Relaxed structures: Fm-3m LaSb(100) on Fm-3m GdSb(100)

1 cell of LaSb(100) on 1 of GdSb(100), with [01-1] along [011]; the film is strained by −4.8% and −4.8% in the plane and +0.5% along its normal. The learned potential PET-MAD placed the film on the substrate, for up to three pairs of terminations. DFT then relaxed up to 6 Å on each side of the interface, with the rest of the substrate held and the rest of the film rigid, and the same atoms of each slab alone.

The interface (4 Gd, 4 La and 8 Sb atoms), relaxed in r2SCAN+rVV10:
16
Lattice="4.4039 0 0 0 4.4039 0 0 0 35.84" pbc="T T F"
Sb 4.401 0.007 6.708
Gd 2.198 2.21 6.952
Gd 0.002 0.006 9.859
Sb 2.201 2.208 9.938
Sb 0.004 0.005 12.993
Gd 2.206 2.207 13.02
Gd 0.008 0.004 16.114
Sb 2.21 2.206 16.111
Sb 0.011 0.001 19.294
La 2.213 2.203 19.326
Sb 2.216 2.201 22.625
La 0.014 4.403 22.603
La 2.217 2.199 25.922
Sb 0.015 4.402 25.908
La 0.016 0.005 29.11
Sb 2.216 2.206 29.27

The strained slab of Fm-3m LaSb(100) alone (4 La and 4 Sb atoms), relaxed in r2SCAN+rVV10:
8
Lattice="4.4039 0 0 0 4.4039 0 0 0 23.04" pbc="T T F"
Sb 0.027 4.403 6.525
La 2.228 2.2 6.633
La 0.027 4.4 9.835
Sb 2.228 2.199 9.873
Sb 0.033 4.394 13.147
La 2.235 2.191 13.161
La 0.033 4.4 16.348
Sb 2.233 2.198 16.509
